Relaxed point defects in Rb2SiBeO4 (F-43m)

Each is one defect in a periodic cell, named by the atoms that it adds and removes. Nearby atoms may have rearranged, and its site needn't be the most stable one. Unless it was free, the lattice is the bulk crystal's, which may come from another functional.

Al in place of one Be atom (AlBe7O32Rb16Si8, charge +1), loosely relaxed in r2SCAN:
64
Lattice="-7.5503 0 7.5503 0 7.5503 7.5503 -7.5503 7.5503 0" pbc="T T T"
Rb -1.903 1.885 1.885
Rb -5.665 5.643 1.887
Rb -3.777 3.775 3.77
Si -0.052 3.82 3.812
Si -11.325 7.549 3.778
Rb -7.599 7.504 3.824
Si -3.74 7.51 3.823
O -6.617 4.716 4.72
O -4.702 6.591 4.731
O -10.384 8.487 4.718
O -8.5 10.394 4.727
Rb -5.662 1.888 5.647
Rb -9.448 5.666 5.66
Be -5.669 5.659 5.666
Rb -1.894 5.666 5.663
Be -9.439 9.436 5.663
Rb -5.667 9.441 5.682
O -4.718 4.717 6.608
O -6.618 6.606 6.608
O -8.494 8.486 6.606
O -10.379 10.39 6.603
Si -11.325 3.777 7.549
Rb -7.6 3.822 7.509
Si -3.73 3.819 7.512
Rb -11.282 7.502 7.494
Si -0.04 7.507 7.503
Si -7.552 7.55 7.549
Rb -3.783 7.554 7.549
Rb -7.551 11.325 7.557
O -14.174 8.452 8.435
O -10.384 4.72 8.485
O -8.494 6.608 8.484
O -6.612 8.488 8.489
O -12.213 10.424 8.475
O -4.712 10.387 8.488
O -10.368 12.284 8.477
O -8.491 14.16 8.493
Be -9.446 5.672 9.434
Rb -5.664 5.679 9.439
Al -13.217 9.441 9.437
Rb -9.417 9.438 9.44
Be -5.663 9.439 9.438
Be -9.435 13.219 9.442
O -8.518 4.742 10.408
O -10.394 6.619 10.374
O -12.255 8.465 10.448
O -4.713 8.488 10.388
O -14.226 10.425 10.392
O -6.612 10.387 10.388
O -8.494 12.271 10.391
O -10.384 14.16 10.39
Rb -7.548 7.555 11.325
Si -7.553 11.326 11.325
Rb -11.274 11.378 11.373
O -10.375 8.484 12.276
O -8.493 10.391 12.269
O -14.157 12.263 12.264
O -12.263 14.157 12.268
Be -9.438 9.443 13.213
Be -13.212 13.208 13.208
O -8.501 8.483 14.15
O -14.179 14.138 14.142
O -10.381 10.391 14.16
O -12.263 12.266 14.155

Al in place of one Be atom (AlBe7O32Rb16Si8, charge -1), loosely relaxed in r2SCAN:
64
Lattice="-7.5503 0 7.5503 0 7.5503 7.5503 -7.5503 7.5503 0" pbc="T T T"
Rb -5.571 5.704 1.796
Rb -1.904 1.961 1.966
Rb -3.802 3.798 3.792
Rb -7.534 7.625 3.756
Si -3.784 7.562 3.825
Si -0.125 3.893 3.901
O -6.541 4.663 4.628
O -10.352 8.486 4.665
O -4.64 6.55 4.754
O -8.652 10.563 4.876
Rb -9.231 5.456 5.455
Be -5.639 5.622 5.625
Rb -5.581 1.804 5.681
Rb -1.941 5.711 5.716
Be -9.482 9.462 5.707
Rb -5.742 9.512 5.682
O -4.676 4.701 6.542
O -6.647 6.537 6.55
O -8.439 8.49 6.58
O -10.498 10.255 6.723
Rb -10.951 7.181 7.173
Si -7.529 7.509 7.512
Rb -7.528 3.753 7.633
Si -3.795 3.805 7.565
Rb -3.779 7.552 7.554
Si -0.043 7.566 7.559
Rb -7.568 11.348 7.575
O -6.539 8.421 8.427
O -4.637 10.3 8.414
O -10.325 12.274 8.424
O -8.521 14.101 8.414
O -10.367 4.671 8.498
O -8.446 6.585 8.492
O -14.524 8.615 8.639
O -12.402 10.747 8.644
Al -12.791 9.011 9.02
Rb -9.464 9.35 9.352
Be -5.604 9.384 9.377
Be -9.406 13.176 9.403
Be -9.48 5.704 9.463
Rb -5.741 5.679 9.519
O -10.483 6.71 10.287
O -4.657 8.43 10.323
O -6.538 10.334 10.3
O -8.423 12.205 10.306
O -10.328 14.095 10.41
O -8.633 4.858 10.54
O -14.318 10.516 10.551
O -12.411 8.611 10.752
Si -7.474 11.263 11.239
Rb -7.573 7.579 11.343
Rb -11.404 11.304 11.308
Si -11.287 15.061 11.303
O -8.412 10.325 12.184
O -12.263 14.13 12.218
O -10.32 8.449 12.276
O -14.323 12.416 12.41
Be -9.392 9.428 13.169
Be -13.237 13.255 13.253
O -8.489 8.453 14.092
O -10.307 10.44 14.088
O -12.273 12.218 14.137
O -14.052 14.265 14.261
Si -11.285 11.306 15.06

Al in place of one Be atom (AlBe7O32Rb16Si8, atomic moments summing to 0.6 μB), loosely relaxed in r2SCAN:
64
Lattice="-7.5503 0 7.5503 0 7.5503 7.5503 -7.5503 7.5503 0" pbc="T T T"
Rb -5.607 5.7 1.832
Rb -1.934 1.92 1.92
Rb -3.808 3.774 3.769
Si -0.057 3.828 3.832
Rb -7.588 7.54 3.808
Si -3.746 7.524 3.835
O -6.577 4.704 4.657
O -10.354 8.466 4.68
O -4.616 6.528 4.753
O -8.554 10.452 4.779
Rb -9.309 5.533 5.535
Be -5.633 5.63 5.634
Rb -5.613 1.837 5.676
Rb -1.888 5.656 5.666
Be -9.454 9.422 5.679
Rb -5.698 9.469 5.708
O -4.676 4.687 6.532
O -6.6 6.574 6.577
O -8.456 8.469 6.582
O -10.467 10.259 6.692
Rb -11.117 7.345 7.339
Rb -7.577 3.807 7.544
Si -3.76 3.816 7.531
Si -7.525 7.522 7.524
Rb -3.756 7.533 7.529
Si -0.053 7.529 7.521
Rb -7.545 11.323 7.582
O -4.671 10.335 8.448
O -10.312 12.273 8.411
O -8.507 14.082 8.405
O -10.366 4.685 8.476
O -8.46 6.582 8.467
O -6.577 8.454 8.46
O -14.518 8.577 8.596
O -12.357 10.741 8.614
Be -9.451 5.676 9.422
Al -13.134 9.349 9.363
Rb -9.46 9.384 9.385
Be -5.634 9.41 9.407
Be -9.413 13.185 9.399
Rb -5.696 5.711 9.472
O -10.453 6.681 10.282
O -6.572 10.366 10.337
O -8.462 12.234 10.341
O -8.541 4.766 10.435
O -4.69 8.46 10.36
O -10.357 14.13 10.366
O -14.224 10.43 10.455
O -12.381 8.559 10.745
Rb -7.549 7.581 11.32
Si -7.51 11.3 11.275
Si -11.299 15.074 11.299
Rb -11.319 11.356 11.358
O -8.443 10.364 12.225
O -12.239 14.128 12.233
O -10.304 8.446 12.258
O -14.216 12.32 12.318
Be -9.4 9.424 13.176
Be -13.197 13.227 13.226
O -8.486 8.439 14.076
O -10.342 10.392 14.119
O -12.252 12.232 14.139
O -14.049 14.238 14.228
Si -11.298 11.301 15.073
